Relaxed point defects in Y6MoO12 (R-3)

Each is one defect in a periodic cell, named by the atoms that it adds and removes. Nearby atoms may have rearranged, and its site needn't be the most stable one. Unless it was free, the lattice is the bulk crystal's, which may come from another functional.

Ba in place of one Y atom (BaMo4O48Y23, charge +1), loosely relaxed in r2SCAN:
76
Lattice="-4.8751 -8.4439 0 4.8751 -8.4439 0 0 -5.6293 12.4342" pbc="T T T"
Y 0.85 -13.422 0.207
Y -2.334 -10.831 0.232
Y 1.383 -9.481 0.231
O -1.24 -12.824 0.577
O 2.042 -11.527 0.594
O -0.8 -9.361 0.635
O -3.719 -7.189 0.898
O 3.247 -8.177 0.987
O 0.495 -1.471 1.094
O -1.13 -6.867 2.032
O 1.562 -5.896 2.037
O -0.554 -4.108 2.035
O 0.804 -13.122 2.434
O -2.074 -10.944 2.479
O 1.203 -9.669 2.482
Y -1.398 -13.038 2.795
Y 2.298 -11.615 2.883
Y 1.533 -15.13 2.99
Y -0.835 -9.067 2.956
Mo -0.018 -5.607 3.115
Y 2.583 -8.101 3.252
O -0.67 -15.1 3.384
Y -4.047 -10.532 3.379
O 3.63 -10.066 3.703
O -2.871 -8.597 3.937
O 0.481 -7.169 4.066
O -1.687 -5.365 4.141
O 0.986 -4.407 4.202
O -0.925 -12.215 4.943
O 1.671 -11.591 5.177
O -0.472 -9.574 5.231
O 2.677 -8.238 5.443
O -4.145 -10.317 5.63
Ba -0.767 -14.659 5.862
Y 3.373 -10.185 5.996
Mo 0.063 -11.213 6.158
Y -2.516 -8.997 6.168
Y 0.769 -7.762 6.365
Y 2.597 -13.637 6.455
Y -3.543 -12.284 6.475
O -1.332 -7.192 6.685
O -2.985 -14.328 6.896
O 4.034 -12.159 6.876
O -1.631 -10.967 7.175
O 1.132 -9.96 7.221
O 1.238 -15.434 7.252
O 0.555 -12.631 7.306
O 0.048 -15.43 8.153
O -1.015 -18.089 8.272
O 1.673 -17.527 8.453
O -3.68 -12.417 8.736
O 0.656 -7.512 8.658
O 2.92 -13.771 8.756
Y -1.554 -7.446 9.034
Y -2.79 -14.398 9.142
Y 4.003 -11.901 9.152
Mo 0.077 -17.079 9.459
Y 0.862 -13.411 9.546
Y -2.194 -10.964 9.495
Y 1.406 -9.416 9.477
O -1.246 -12.987 9.88
O 1.978 -11.485 9.942
O -0.773 -9.377 9.919
O -1.54 -16.38 10.147
O 1.138 -15.786 10.413
O 0.424 -18.561 10.459
O 3.844 -15.32 11.307
O -0.576 -20.989 11.396
O -3.29 -14.473 11.385
O -2.006 -10.997 11.75
O 0.779 -13.155 11.787
O 1.266 -9.569 11.763
Y -1.484 -13.077 12.193
Y 2.235 -11.573 12.205
Y -0.841 -9.139 12.182
Mo 4.792 -14.124 12.368

Ba in place of one Y atom (BaMo4O48Y23, charge +3), loosely relaxed in r2SCAN:
76
Lattice="-4.8751 -8.4439 0 4.8751 -8.4439 0 0 -5.6293 12.4342" pbc="T T T"
Mo 4.802 -8.471 0.045
Y -2.282 -10.862 0.242
Y 1.434 -9.452 0.225
Y 0.882 -13.44 0.281
O -1.198 -12.865 0.613
O 2.021 -11.52 0.582
O -0.743 -9.376 0.631
O 3.275 -8.096 1.032
O -3.763 -7.226 0.999
O 0.456 -1.544 1.077
O -1.093 -6.871 2.074
O 1.606 -5.946 2.08
O -0.483 -4.085 2.083
O 0.861 -13.147 2.49
O -2.006 -11.002 2.483
O 1.272 -9.636 2.456
Y -1.349 -13.084 2.861
Y 2.333 -11.601 2.874
Y -0.8 -9.126 2.909
Y 1.611 -15.15 3.11
Mo 0.034 -5.629 3.138
Y -4.025 -10.638 3.302
Y 2.606 -8.057 3.267
O -0.605 -15.109 3.52
O 3.682 -10.053 3.708
O -2.816 -8.721 3.856
O 0.467 -7.158 4.167
O -1.614 -5.285 4.151
O 1.097 -4.463 4.231
O -0.891 -12.325 5.056
O 1.727 -11.561 5.223
O -0.392 -9.633 5.225
O 2.672 -8.252 5.42
O -4.056 -10.428 5.588
Y 3.481 -10.154 5.936
Ba -0.446 -14.871 5.986
Y -2.435 -9.174 6.045
O 1.994 -15.478 6.204
Mo 0.079 -11.256 6.205
Y 2.627 -13.374 6.374
Y 0.835 -7.867 6.388
Y -3.434 -12.326 6.456
O -1.478 -7.167 6.747
O 4.166 -12.097 6.885
O -2.777 -14.426 6.977
O -1.587 -10.99 7.22
O 0.587 -12.701 7.318
O 1.112 -9.988 7.291
O -2.059 -15.515 7.737
O -0.951 -17.994 8.198
O 1.589 -17.323 8.344
O 0.436 -7.402 8.629
O 2.83 -13.719 8.676
O -3.659 -12.382 8.705
Y 4.016 -11.921 9.144
Y -1.649 -7.383 9.184
Y -2.938 -14.352 9.36
Mo 0.033 -17.126 9.479
Y -2.189 -10.957 9.536
Y 1.348 -9.326 9.507
Y 0.862 -13.212 9.592
O -1.279 -12.969 9.912
O 2.035 -11.376 9.946
O -0.823 -9.335 9.962
O 0.917 -15.558 10.088
O -1.568 -16.513 10.244
O 0.472 -18.533 10.475
O -0.502 -21.042 11.346
O 3.729 -15.292 11.394
O -3.245 -14.516 11.516
O 0.809 -13.108 11.808
O -2.003 -11.01 11.785
O 1.266 -9.566 11.784
Y -1.438 -13.077 12.245
Y 2.277 -11.534 12.227
Y -0.823 -9.117 12.239

Ba in place of one Y atom (BaMo4O48Y23, atomic moments summing to 0.9 μB), loosely relaxed in r2SCAN:
76
Lattice="-4.8751 -8.4439 0 4.8751 -8.4439 0 0 -5.6293 12.4342" pbc="T T T"
Y 0.844 -13.412 0.193
Y -2.291 -10.908 0.202
Y 1.421 -9.487 0.203
O -1.236 -12.893 0.602
O 2.038 -11.534 0.619
O -0.785 -9.378 0.614
O 3.268 -8.148 0.988
O -3.761 -7.22 0.973
O 0.516 -1.527 1.049
O 1.584 -5.955 2.036
O -0.487 -4.071 2.049
O -1.107 -6.855 2.068
O 0.814 -13.151 2.461
O -2.016 -11.019 2.453
O 1.239 -9.676 2.467
Y -1.404 -13.091 2.843
Y 2.309 -11.636 2.888
Y -0.828 -9.141 2.891
Mo 0.015 -5.629 3.11
Y 1.506 -15.129 3.207
Y -4.034 -10.631 3.298
Y 2.586 -8.113 3.272
O -0.708 -15.106 3.478
O 3.652 -10.077 3.694
O -2.837 -8.76 3.719
O 0.483 -7.157 4.127
O -1.573 -5.243 4.133
O 1.113 -4.433 4.172
O -0.998 -12.278 5.043
O 1.635 -11.569 5.184
O -0.485 -9.6 5.214
O 1.441 -15.287 5.497
O 2.644 -8.295 5.469
O -4.112 -10.331 5.578
Ba -0.819 -14.738 6.037
Y 3.406 -10.227 5.966
Y -2.548 -8.888 5.997
Mo 0.024 -11.244 6.21
Y 2.623 -13.649 6.43
Y -3.476 -12.249 6.44
Y 0.74 -7.868 6.39
O -1.309 -7.22 6.846
O -3.066 -14.377 6.914
O 4.103 -12.155 6.859
O -1.624 -10.94 7.229
O 0.557 -12.698 7.303
O 1.082 -10.003 7.277
O -1.045 -18.053 8.237
O 1.556 -17.199 8.248
O -0.527 -15.249 8.556
O 2.84 -13.777 8.697
O -3.642 -12.447 8.708
O 0.725 -7.497 8.704
Y 4.031 -11.902 9.129
Y -1.517 -7.419 9.129
Y -2.648 -14.417 9.2
Mo -0.006 -16.902 9.355
Y -2.275 -10.898 9.533
Y 1.416 -9.458 9.534
Y 0.813 -13.431 9.569
O 2.016 -11.507 9.946
O -0.794 -9.364 9.933
O -1.261 -12.847 9.955
O 0.531 -18.44 10.384
O -1.601 -16.672 10.414
O 1.184 -15.715 10.395
O 3.858 -15.308 11.348
O -0.52 -20.989 11.361
O -3.245 -14.437 11.394
O 0.775 -13.158 11.807
O -2.01 -10.981 11.801
O 1.231 -9.656 11.812
Y -1.467 -13.052 12.237
Y 2.273 -11.621 12.212
Y -0.829 -9.111 12.22
Mo 4.856 -14.089 12.425

Ba in place of one Y atom (BaMo4O48Y23, charge +2, atomic moments summing to 0.9 μB), loosely relaxed in r2SCAN:
76
Lattice="-4.8751 -8.4439 0 4.8751 -8.4439 0 0 -5.6293 12.4342" pbc="T T T"
Y 0.855 -13.425 0.225
Y -2.337 -10.825 0.238
Y 1.385 -9.472 0.222
O -1.234 -12.823 0.576
O 2.031 -11.524 0.579
O -0.795 -9.362 0.627
O -3.742 -7.2 0.916
O 3.249 -8.153 1.005
O 0.478 -1.491 1.091
O -1.138 -6.862 2.037
O 1.559 -5.903 2.046
O -0.56 -4.102 2.055
O 0.81 -13.126 2.439
O -2.078 -10.941 2.472
O 1.205 -9.658 2.468
Y -1.394 -13.028 2.788
Y 2.29 -11.601 2.87
Y -0.839 -9.068 2.945
Y 1.529 -15.134 3.013
Mo -0.016 -5.611 3.116
Y 2.568 -8.09 3.255
O -0.677 -15.083 3.443
Y -4.06 -10.547 3.363
O 3.623 -10.047 3.702
O -2.868 -8.612 3.938
O 0.466 -7.173 4.083
O -1.688 -5.38 4.159
O 0.993 -4.419 4.208
O -0.915 -12.191 4.922
O 1.677 -11.582 5.166
O -0.461 -9.572 5.233
O 2.635 -8.236 5.459
O -4.155 -10.339 5.617
Ba -0.926 -14.594 5.872
Y 3.373 -10.176 5.973
Mo 0.078 -11.221 6.148
Y -2.501 -9.072 6.147
Y 2.595 -13.608 6.418
Y 0.73 -7.786 6.366
Y -3.571 -12.283 6.481
O -1.401 -7.224 6.751
O -3.074 -14.34 6.918
O 4.017 -12.148 6.876
O 1.153 -15.527 6.991
O -1.63 -10.999 7.169
O 1.125 -9.973 7.233
O 0.561 -12.663 7.274
O 0.264 -15.389 8.07
O -0.949 -18.059 8.211
O 1.712 -17.507 8.458
O 2.866 -13.795 8.712
O -3.692 -12.398 8.743
O 0.63 -7.515 8.665
Y 3.987 -11.931 9.139
Y -1.533 -7.453 9.11
Y -2.845 -14.39 9.186
Mo 0.095 -17.122 9.45
Y -2.171 -10.977 9.487
Y 1.401 -9.405 9.484
Y 0.864 -13.35 9.558
O -1.256 -13.006 9.867
O 1.994 -11.466 9.937
O -0.762 -9.39 9.936
O -1.528 -16.352 10.051
O 1.09 -15.749 10.354
O 0.385 -18.563 10.47
O 3.812 -15.325 11.34
O -0.58 -21.016 11.375
O -3.292 -14.487 11.404
O -2.017 -11.003 11.743
O 0.778 -13.137 11.788
O 1.276 -9.563 11.761
Y -1.482 -13.077 12.203
Y 2.243 -11.564 12.212
Y -0.835 -9.146 12.203
Mo 4.785 -14.117 12.399

As in place of one O atom (AsMo4O47Y24, charge -1), loosely relaxed in r2SCAN:
76
Lattice="-4.8751 -8.4439 0 4.8751 -8.4439 0 0 -5.6293 12.4342" pbc="T T T"
Y 0.879 -13.416 0.192
Y -2.322 -10.858 0.229
Y 1.403 -9.497 0.294
O -1.205 -12.839 0.587
O 2.066 -11.541 0.661
O -0.803 -9.355 0.677
O 3.261 -8.21 1.034
O -3.758 -7.216 0.962
O 0.509 -1.53 1.083
O 1.569 -5.905 2.026
O -1.133 -6.842 2.092
O -0.5 -4.074 2.054
O 0.8 -13.141 2.458
O -2.052 -10.97 2.487
O 1.184 -9.715 2.534
Y -1.413 -13.008 2.792
Y 2.31 -11.652 2.942
Y -0.865 -9.091 2.965
Mo -0.002 -5.601 3.116
Y 1.504 -15.096 3.202
Y 2.562 -8.156 3.245
Y -4.063 -10.588 3.353
O -0.806 -15.048 3.454
O 3.619 -10.069 3.738
O -2.895 -8.719 3.757
O 0.505 -7.176 4.097
O -1.569 -5.237 4.146
O 1.094 -4.411 4.171
O -0.969 -12.427 5.049
O 1.599 -11.556 5.181
O -0.586 -9.587 5.257
O 1.199 -15.107 5.37
O 2.764 -8.152 5.457
Y -1.005 -14.666 5.585
O -4.151 -10.3 5.627
Y 3.37 -10.181 6.101
Y -2.732 -8.709 6.066
Mo -0.003 -11.211 6.227
Y -3.511 -12.255 6.443
Y 0.761 -7.767 6.379
Y 2.491 -13.676 6.479
O -2.882 -14.316 6.749
O 4.04 -12.188 6.843
O -1.326 -7.188 6.83
O -1.617 -11.03 7.205
O 1.118 -9.912 7.198
O 0.591 -12.521 7.411
As -0.146 -15.408 7.931
O -1.165 -18.25 8.409
O 1.825 -17.461 8.442
O -3.623 -12.489 8.678
O 0.778 -7.514 8.661
O 2.86 -13.823 8.775
Y -2.635 -14.403 9.076
Y -1.451 -7.487 9.098
Y 4.064 -11.922 9.152
Mo 0.029 -16.981 9.55
Y -2.235 -10.902 9.508
Y 1.521 -9.458 9.502
Y 0.884 -13.353 9.66
O -1.24 -12.936 9.994
O 2.033 -11.515 10.02
O -0.691 -9.411 9.957
O 0.562 -18.695 10.366
O -1.586 -16.622 10.471
O 1.096 -15.851 10.606
O 3.86 -15.334 11.345
O -0.572 -21.029 11.414
O -3.273 -14.459 11.385
O -1.971 -10.985 11.82
O 1.266 -9.634 11.844
O 0.788 -13.155 11.886
Y -1.48 -13.065 12.241
Y -0.809 -9.117 12.21
Y 2.275 -11.592 12.25
Mo -0.019 -5.666 12.401

As in place of one O atom (AsMo4O47Y24, charge +1), loosely relaxed in r2SCAN:
76
Lattice="-4.8751 -8.4439 0 4.8751 -8.4439 0 0 -5.6293 12.4342" pbc="T T T"
Y -2.252 -10.851 0.242
Y 0.888 -13.475 0.277
Y 1.489 -9.372 0.301
O -1.182 -12.841 0.611
O 1.995 -11.496 0.577
O -0.737 -9.338 0.633
O 3.31 -8.094 1.05
O -3.755 -7.231 1.046
O 0.545 -1.534 1.037
O -0.548 -4.086 2.044
O -1.107 -6.84 2.065
O 1.596 -5.941 2.059
O 0.797 -13.15 2.496
O -2.008 -10.958 2.461
O 1.233 -9.633 2.511
Y -1.438 -13.018 2.865
Y 2.265 -11.607 2.874
Y -0.836 -9.064 2.918
Mo -0.016 -5.613 3.105
Y 1.479 -15.095 3.316
Y -4.029 -10.588 3.267
Y 2.57 -8.053 3.288
O 3.639 -10.042 3.631
O -0.785 -14.981 3.672
O -2.847 -8.704 3.778
O 0.472 -7.168 4.144
O 1.059 -4.411 4.121
O -1.607 -5.273 4.154
O -1.178 -12.454 5.132
O 1.564 -11.563 5.205
O -0.535 -9.724 5.159
O -4.091 -10.39 5.492
O 2.741 -8.212 5.506
O 1.207 -15.225 5.579
Y -0.886 -14.601 5.827
Y 3.459 -10.293 5.834
Y -2.708 -8.795 6.046
Mo -0.063 -11.22 6.219
Y 2.554 -13.691 6.421
Y -3.428 -12.285 6.376
Y 0.787 -7.78 6.416
O -2.858 -14.35 6.823
O 4.092 -12.173 6.813
O -1.295 -7.255 6.856
O 0.415 -12.895 7.235
O -1.735 -10.941 7.213
O 0.767 -10.089 7.394
As -0.578 -16.679 7.703
O 3.239 -9.694 8.113
O 1.813 -17.215 8.654
O 2.86 -13.748 8.693
O -3.64 -12.435 8.693
O 0.811 -7.491 8.697
Y 4.034 -11.878 9.048
Y -2.672 -14.341 9.093
Y -1.344 -7.357 9.147
Y -2.191 -10.91 9.511
Y 0.904 -13.211 9.571
Y 1.444 -9.417 9.577
Mo 0.353 -16.928 9.897
O -1.214 -12.916 9.914
O 2.082 -11.46 10.001
O -0.734 -9.354 9.988
O 0.545 -18.678 10.419
O -1.39 -16.591 10.41
O 1.191 -15.399 10.446
O -0.497 -21.007 11.375
O 3.839 -15.293 11.404
O -3.232 -14.415 11.378
O 0.797 -13.067 11.84
O -1.983 -10.984 11.804
O 1.294 -9.587 11.838
Y -1.421 -13.046 12.228
Y -0.806 -9.095 12.243
Y 2.32 -11.57 12.259
Mo -4.853 -14.063 12.422

As in place of one O atom (AsMo4O47Y24, charge +3), loosely relaxed in r2SCAN:
76
Lattice="-4.8751 -8.4439 0 4.8751 -8.4439 0 0 -5.6293 12.4342" pbc="T T T"
Mo 4.858 -8.436 0.03
Y -2.278 -10.842 0.213
Y 0.87 -13.443 0.289
Y 1.493 -9.405 0.259
O -1.207 -12.834 0.586
O 2.004 -11.509 0.613
O -0.725 -9.371 0.608
O 0.478 -1.558 1.043
O 3.293 -8.081 1.091
O -3.808 -7.227 1.067
O 1.597 -5.937 2.038
O -1.049 -6.88 2.109
O -0.522 -4.084 2.092
O -2.033 -10.957 2.433
O 0.796 -13.146 2.507
O 1.269 -9.613 2.491
Y -1.457 -13.015 2.84
Y 2.26 -11.592 2.879
Y -0.816 -9.102 2.887
Mo 0.023 -5.608 3.124
Y 1.491 -15.102 3.302
Y -4.035 -10.593 3.282
Y 2.615 -8.038 3.261
O -0.802 -14.951 3.739
O 3.621 -10.013 3.735
O -2.841 -8.721 3.738
O 1.11 -4.412 4.148
O 0.655 -7.161 4.208
O -1.551 -5.343 4.181
O -1.109 -12.334 5.099
O 1.599 -11.611 5.202
O -0.487 -9.654 5.189
O 1.232 -15.268 5.581
O -4.06 -10.388 5.559
O -1.652 -16.654 5.943
Y -0.732 -14.428 5.851
Y 3.499 -10.446 5.883
Y -2.637 -8.791 5.964
Mo -0.004 -11.175 6.207
Y 2.586 -13.732 6.419
Y -3.376 -12.285 6.406
Y 0.761 -7.737 6.44
O 4.157 -12.278 6.817
O -1.274 -7.266 6.848
O -2.718 -14.357 6.886
O 0.451 -12.88 7.214
O -1.557 -10.939 7.291
O 1.051 -10.007 7.283
As -1.548 -16.528 7.781
O -1.001 -18.226 8.182
O 1.564 -17.181 8.293
O 2.804 -13.76 8.694
O -3.642 -12.396 8.696
O 0.603 -7.396 8.772
Y 4.022 -11.953 9.099
Y -2.826 -14.322 9.224
Y -1.496 -7.366 9.15
Mo 0.264 -16.977 9.583
Y 0.869 -13.194 9.558
Y -2.199 -10.97 9.566
Y 1.311 -9.388 9.558
O -1.253 -12.945 9.935
O 2.035 -11.417 9.938
O -0.847 -9.336 9.971
O -1.472 -16.536 10.207
O 1.116 -15.561 10.327
O 0.529 -18.562 10.414
O -0.516 -21.025 11.36
O 3.75 -15.271 11.427
O -3.242 -14.437 11.457
O 0.814 -13.102 11.796
O -1.999 -11 11.82
O 1.257 -9.57 11.786
Y 2.291 -11.546 12.226
Y -1.404 -13.056 12.263
Y -0.831 -9.078 12.263

As in place of one O atom (AsMo4O47Y24, atomic moments summing to 0.7 μB), loosely relaxed in r2SCAN:
76
Lattice="-4.8751 -8.4439 0 4.8751 -8.4439 0 0 -5.6293 12.4342" pbc="T T T"
Y 0.887 -13.434 0.231
Y -2.34 -10.849 0.233
Y 1.414 -9.488 0.299
O -1.199 -12.82 0.56
O 2.066 -11.545 0.665
O -0.808 -9.354 0.663
O 3.263 -8.176 1.038
O -3.77 -7.221 0.977
O 0.498 -1.532 1.06
O 1.582 -5.907 2.023
O -1.122 -6.834 2.075
O -0.485 -4.061 2.053
O 0.795 -13.138 2.467
O -2.056 -10.973 2.474
O 1.196 -9.7 2.524
Y -1.423 -13.016 2.8
Y 2.313 -11.645 2.933
Y -0.86 -9.091 2.936
Mo 0.001 -5.6 3.109
Y 1.506 -15.091 3.205
Y -4.067 -10.599 3.338
Y 2.561 -8.131 3.252
O -0.804 -15.034 3.507
O 3.619 -10.064 3.748
O -2.886 -8.72 3.743
O 0.506 -7.169 4.101
O -1.557 -5.227 4.14
O 1.11 -4.419 4.168
O -0.983 -12.438 5.073
O 1.605 -11.554 5.18
O -0.558 -9.611 5.223
O 1.237 -15.09 5.368
O 2.775 -8.152 5.472
Y -0.95 -14.706 5.648
O -4.127 -10.317 5.609
Y -2.676 -8.747 6.006
Y 3.396 -10.182 6.064
Mo 0.003 -11.221 6.2
Y -3.473 -12.264 6.429
Y 0.778 -7.774 6.376
Y 2.532 -13.673 6.466
O -2.802 -14.331 6.811
O 4.065 -12.167 6.848
O -1.309 -7.196 6.816
O -1.619 -10.971 7.207
O 1.119 -9.93 7.202
O 0.566 -12.569 7.381
As 0.228 -15.585 7.899
O 1.714 -17.387 8.408
O -1.174 -18.206 8.465
O -3.617 -12.491 8.679
O 0.749 -7.504 8.65
O 2.91 -13.792 8.788
Y -2.657 -14.41 9.084
Y 4.068 -11.945 9.147
Y -1.457 -7.458 9.076
Y -2.211 -10.933 9.49
Y 1.443 -9.458 9.49
Y 0.904 -13.311 9.615
Mo -0.087 -17.107 9.686
O -1.226 -12.951 9.942
O -0.742 -9.389 9.937
O 2.039 -11.494 10
O 0.599 -18.721 10.367
O -1.71 -16.493 10.369
O 0.939 -15.948 10.686
O 3.803 -15.314 11.349
O -0.569 -21.003 11.411
O -3.299 -14.424 11.373
O 0.797 -13.16 11.848
O -1.973 -10.996 11.795
O 1.258 -9.621 11.815
Y -1.464 -13.068 12.226
Y 2.275 -11.586 12.245
Y -0.822 -9.108 12.209
Mo 4.842 -14.097 12.402

As in place of one O atom (AsMo4O47Y24, charge +2, atomic moments summing to 0.9 μB), loosely relaxed in r2SCAN:
76
Lattice="-4.8751 -8.4439 0 4.8751 -8.4439 0 0 -5.6293 12.4342" pbc="T T T"
Y 0.856 -13.459 0.219
Y -2.347 -10.852 0.24
Y 1.423 -9.471 0.212
O -1.216 -12.816 0.583
O 2 -11.536 0.595
O -0.786 -9.372 0.613
O 3.258 -8.096 1.048
O -3.782 -7.221 1.047
O 0.475 -1.521 1.062
O -1.108 -6.848 2.059
O 1.585 -5.903 2.083
O -0.557 -4.084 2.096
O 1.248 -9.642 2.45
O 0.803 -13.148 2.47
O -2.056 -10.967 2.487
Y -1.399 -13.008 2.825
Y 2.279 -11.608 2.882
Y -0.821 -9.088 2.879
Mo -0.012 -5.625 3.131
Y 1.5 -15.124 3.185
Y -4.069 -10.588 3.325
Y 2.582 -8.085 3.275
O -0.739 -14.998 3.658
O 3.612 -10.047 3.746
O -2.827 -8.69 3.788
O 0.514 -7.186 4.123
O -1.655 -5.392 4.19
O 0.997 -4.425 4.213
O -1.072 -12.433 5.104
O -0.422 -9.706 5.137
O 1.633 -11.603 5.182
O 2.809 -8.136 5.538
O -4.092 -10.336 5.584
Y -1.009 -14.636 5.778
O 1.026 -15.518 5.946
Y 3.462 -10.176 5.998
Y -2.441 -8.984 5.976
Mo 0.061 -11.264 6.188
Y -3.464 -12.264 6.441
Y 0.819 -7.785 6.402
Y 2.643 -13.68 6.459
O -1.267 -7.227 6.782
O -2.831 -14.336 6.884
O 4.074 -12.131 6.859
O -1.607 -10.912 7.198
O 0.51 -12.802 7.252
O 1.06 -10.046 7.272
As 0.757 -15.558 7.807
O 1.603 -17.182 8.202
O -1.152 -18.053 8.367
O -3.607 -12.432 8.699
O 0.746 -7.505 8.657
O 3.036 -13.7 8.805
Y -1.415 -7.368 9.092
Y -2.727 -14.374 9.167
Y 4.096 -11.871 9.161
Y -2.176 -10.949 9.513
Mo -0.179 -17.082 9.647
Y 0.964 -13.254 9.59
Y 1.383 -9.422 9.554
O -1.191 -12.944 9.892
O -0.805 -9.327 9.949
O 2.069 -11.439 9.994
O 0.893 -15.652 10.278
O 0.609 -18.606 10.362
O -1.783 -16.442 10.37
O -0.529 -20.952 11.428
O 3.742 -15.274 11.392
O -3.324 -14.371 11.394
O 0.806 -13.129 11.816
O -1.989 -11.009 11.78
O 1.221 -9.622 11.836
Y -1.435 -13.066 12.217
Y -0.855 -9.109 12.235
Y 2.275 -11.57 12.271
Mo 4.816 -14.071 12.429

V in place of one Mo atom (Mo3O48VY24, charge +1), loosely relaxed in r2SCAN:
76
Lattice="-4.8751 -8.4439 0 4.8751 -8.4439 0 0 -5.6293 12.4342" pbc="T T T"
V -0.077 -0.38 0.005
Y 0.836 -13.201 0.163
Y -2.292 -10.873 0.209
Y 1.424 -9.428 0.222
O 0.712 -15.468 0.584
O -1.25 -12.82 0.642
O 2.092 -11.454 0.624
O -0.789 -9.349 0.635
O 3.302 -8.232 0.961
O 0.453 -1.645 1.084
O -1.203 -6.838 2.07
O 1.602 -5.986 2.085
O -0.52 -4.131 2.053
O 0.813 -13.136 2.46
O -2.038 -10.972 2.499
O 1.238 -9.634 2.491
Y -1.412 -13.032 2.897
Y 2.293 -11.59 2.894
Y -0.837 -9.082 2.908
Mo -0.022 -5.642 3.124
Y 2.615 -8.077 3.273
Y 1.462 -15.04 3.394
Y -4.036 -10.621 3.369
O -0.761 -14.987 3.719
O 3.645 -10.054 3.724
O -2.894 -8.686 3.708
O 0.481 -7.211 4.116
O -1.587 -5.3 4.191
O 1.049 -4.435 4.171
O -1.088 -12.497 5.19
O 1.58 -11.576 5.161
O -0.536 -9.716 5.185
O 2.839 -8.166 5.549
O 1.251 -15.247 5.596
O -4.083 -10.341 5.602
Y -0.846 -14.739 5.995
Y 3.427 -10.224 5.984
Y -2.595 -8.804 6.007
Mo 0.006 -11.259 6.226
Y -3.402 -12.296 6.427
Y 0.831 -7.8 6.418
Y 2.601 -13.705 6.455
O 4.096 -12.163 6.846
O -1.24 -7.241 6.829
O -2.853 -14.364 6.859
O 0.538 -12.783 7.292
O -1.604 -10.945 7.264
O 1.084 -10.05 7.271
O -1.087 -18.091 8.25
O 1.603 -17.194 8.269
O -0.524 -15.353 8.256
O 2.889 -13.802 8.723
O -3.624 -12.492 8.708
O 0.793 -7.559 8.698
Y 4.092 -11.863 9.037
Y -2.613 -14.463 9.14
Y -1.431 -7.46 9.067
Mo -0.003 -16.858 9.297
Y -2.28 -10.915 9.524
Y 1.473 -9.493 9.549
Y 0.868 -13.384 9.567
O -0.759 -9.409 9.935
O -1.246 -12.907 9.955
O 2.167 -11.551 10.046
O 0.507 -18.461 10.309
O -1.581 -16.569 10.368
O 1.064 -15.658 10.371
O 3.813 -15.359 11.329
O -3.317 -14.523 11.503
O -0.147 -20.886 11.786
O 0.769 -13.102 11.824
O -2.039 -10.986 11.803
O 1.265 -9.663 11.819
Y -1.466 -13.057 12.196
Y -0.816 -9.199 12.208
Y 2.309 -11.611 12.306

V in place of one Mo atom (Mo3O48VY24, charge +3), loosely relaxed in r2SCAN:
76
Lattice="-4.8751 -8.4439 0 4.8751 -8.4439 0 0 -5.6293 12.4342" pbc="T T T"
V -0.081 -0.401 0.013
Y 0.839 -13.165 0.134
Y -2.284 -10.866 0.198
Y 1.456 -9.429 0.207
O 0.712 -15.444 0.536
O -1.25 -12.823 0.64
O 2.103 -11.455 0.637
O -0.756 -9.356 0.647
O 3.333 -8.213 0.956
O 0.439 -1.674 1.077
O -1.205 -6.841 2.077
O 1.607 -6.002 2.092
O -0.51 -4.13 2.059
O 0.807 -13.146 2.445
O -2.035 -10.964 2.488
O 1.251 -9.633 2.49
Y -1.42 -13.029 2.906
Y 2.302 -11.619 2.908
Y -0.829 -9.068 2.941
Mo -0.022 -5.644 3.127
Y -4.047 -10.644 3.349
Y 2.605 -8.04 3.271
Y 1.482 -15.05 3.395
O -0.749 -14.984 3.726
O 3.626 -10.04 3.728
O -2.903 -8.707 3.71
O 0.475 -7.218 4.117
O -1.587 -5.29 4.187
O 1.058 -4.44 4.165
O -1.096 -12.495 5.19
O 1.571 -11.586 5.158
O -0.53 -9.701 5.194
O 1.257 -15.25 5.595
O -4.113 -10.348 5.592
O 2.838 -8.146 5.553
Y -0.835 -14.722 6.016
Y 3.387 -10.218 6.008
Y -2.604 -8.823 6.022
Mo 0.001 -11.266 6.224
Y 2.601 -13.694 6.449
Y -3.396 -12.309 6.408
Y 0.8 -7.833 6.393
O 4.101 -12.151 6.849
O -1.253 -7.242 6.837
O -2.869 -14.379 6.877
O -1.619 -10.932 7.247
O 0.526 -12.782 7.29
O 1.091 -10.055 7.261
O -1.106 -18.081 8.259
O 1.594 -17.202 8.266
O -0.513 -15.339 8.267
O 2.89 -13.793 8.725
O -3.623 -12.5 8.708
O 0.771 -7.568 8.702
Y 4.1 -11.844 9.045
Y -1.472 -7.451 9.08
Y -2.613 -14.469 9.155
Mo -0.004 -16.851 9.294
Y -2.278 -10.918 9.5
Y 1.507 -9.5 9.529
Y 0.848 -13.403 9.55
O -0.75 -9.403 9.938
O -1.252 -12.907 9.962
O 2.159 -11.561 10.043
O 0.503 -18.467 10.298
O -1.582 -16.549 10.366
O 1.083 -15.67 10.372
O 3.816 -15.369 11.338
O -3.306 -14.511 11.541
O -0.125 -20.892 11.776
O 0.774 -13.111 11.818
O -2.029 -10.981 11.795
O 1.276 -9.664 11.809
Y -1.442 -13.045 12.207
Y -0.802 -9.192 12.231
Y 2.29 -11.601 12.309
